Relaxed point defects in Sc5Ge4 (Pnma)

Each is one defect in a periodic cell, named by the atoms that it adds and removes. Nearby atoms may have rearranged, and its site needn't be the most stable one. Unless it was free, the lattice is the bulk crystal's, which may come from another functional.

One Sc vacancy (Ge32Sc39), relaxed in PBEsol:
71
Lattice="-7.005 0 7.1993 0 0 14.3987 0 13.6387 28.7973" pbc="T T T"
Sc -0.08 1.294 4.914
Ge -5.776 0.454 7.49
Sc -1.214 1.69 8.433
Sc -4.715 1.735 9.515
Ge -2.332 0.571 10.574
Sc -2.361 3.41 10.825
Sc -0.052 1.347 12.171
Sc -0.052 5.473 12.171
Sc -3.568 1.303 13.136
Ge -1.461 3.41 13.374
Sc -5.841 3.41 14.417
Ge -5.802 0.554 14.675
Ge -3.25 3.41 15.234
Sc -1.049 1.756 15.6
Sc -1.049 5.063 15.6
Sc -4.678 1.7 16.799
Sc -4.678 5.119 16.799
Ge -6.797 3.41 17.221
Ge -2.271 0.567 17.716
Ge -2.271 6.253 17.716
Sc -2.372 3.41 18.034
Ge -4.963 3.41 19.068
Sc -0.08 5.525 19.312
Sc -3.625 1.306 20.324
Sc -3.625 5.513 20.324
Ge -1.458 3.41 20.599
Ge -1.327 7.368 21.338
Ge -5.776 6.366 21.888
Ge -3.347 3.41 22.321
Sc -1.214 5.129 22.832
Sc -3.567 8.131 22.877
Sc -4.715 5.084 23.914
Sc -0.061 8.126 23.914
Ge -2.203 10.229 24.163
Ge -6.799 3.41 24.529
Ge -2.332 6.249 24.972
Ge -4.802 7.34 25.452
Ge -0.344 10.229 25.999
Ge -4.93 3.41 26.248
Sc -2.438 8.511 26.433
Sc -3.568 5.517 27.535
Sc -5.941 8.51 27.575
Ge -3.835 10.229 27.986
Ge -1.302 7.351 28.562
Sc -1.278 10.229 28.816
Ge -5.802 6.265 29.074
Ge -5.706 10.229 29.83
Sc -3.551 8.127 30.09
Sc -3.551 12.331 30.09
Sc -0.037 8.112 31.11
Sc -0.037 12.346 31.11
Ge -2.196 10.229 31.361
Sc -4.781 10.229 32.375
Ge -4.831 7.379 32.641
Ge -4.831 13.08 32.641
Ge -0.328 10.229 33.212
Sc -2.442 8.507 33.605
Sc -2.442 11.951 33.605
Sc -5.952 8.535 34.753
Sc -5.952 11.924 34.753
Ge -3.835 10.229 35.171
Ge -1.327 13.09 35.737
Sc -1.28 10.229 36.01
Ge -5.695 10.229 37.035
Sc -3.567 12.327 37.276
Sc -0.061 12.332 38.312
Sc -4.776 10.229 39.582
Ge -4.802 13.118 39.851
Sc -2.438 11.947 40.832
Sc -5.941 11.948 41.974
Ge -1.302 13.107 42.96

One Ge vacancy (Ge31Sc40), relaxed in PBEsol:
71
Lattice="-7.005 0 7.1993 0 0 14.3987 0 13.6387 28.7973" pbc="T T T"
Ge -5.628 0.583 7.427
Sc -1.044 1.683 8.441
Sc -4.774 1.767 9.632
Ge -2.292 0.576 10.541
Sc -2.285 3.41 10.764
Sc -6.94 1.214 12.277
Sc -3.471 1.322 13.117
Ge -1.303 3.41 13.295
Sc -5.696 3.41 14.438
Ge -5.626 0.54 14.723
Ge -3.094 3.41 15.238
Sc -1.013 1.677 15.491
Sc -1.013 5.142 15.491
Sc -4.449 1.668 16.826
Sc -4.449 5.151 16.826
Ge -6.626 3.41 17.191
Ge -1.972 0.619 17.731
Ge -1.972 6.2 17.731
Sc -1.937 3.41 17.958
Ge -4.698 3.41 18.975
Sc -6.973 1.294 19.239
Sc -6.973 5.526 19.239
Sc -3.404 1.321 20.282
Sc -3.404 5.499 20.282
Ge -1.283 3.41 20.608
Ge -1.367 7.38 21.353
Sc -5.691 3.41 21.474
Ge -5.628 6.237 21.826
Ge -3.185 3.41 22.449
Sc -1.044 5.137 22.84
Sc -3.58 8.109 22.877
Sc -0.075 8.147 23.917
Sc -4.774 5.052 24.031
Ge -2.229 10.229 24.151
Ge -2.292 6.244 24.94
Ge -4.825 7.36 25.461
Ge -0.36 10.229 26.016
Ge -4.921 3.41 26.248
Sc -2.469 8.526 26.4
Sc -6.94 5.606 26.676
Sc -3.471 5.497 27.515
Sc -5.965 8.505 27.612
Ge -3.865 10.229 27.978
Ge -1.365 7.383 28.513
Sc -1.297 10.229 28.8
Ge -5.626 6.279 29.121
Ge -5.72 10.229 29.841
Sc -3.551 8.136 30.092
Sc -3.551 12.322 30.092
Sc -0.037 8.109 31.092
Sc -0.037 12.349 31.092
Ge -2.193 10.229 31.366
Sc -4.797 10.229 32.397
Ge -4.866 7.371 32.659
Ge -4.866 13.087 32.659
Ge -0.355 10.229 33.228
Sc -2.464 8.466 33.575
Sc -2.464 11.992 33.575
Sc -5.976 8.5 34.788
Sc -5.976 11.958 34.788
Ge -3.862 10.229 35.143
Ge -1.367 13.078 35.752
Sc -1.309 10.229 36
Ge -5.706 10.229 37.023
Sc -3.58 12.349 37.276
Sc -0.075 12.311 38.316
Sc -4.799 10.229 39.589
Ge -4.825 13.098 39.86
Sc -2.469 11.933 40.798
Sc -5.965 11.953 42.01
Ge -1.365 13.075 42.912
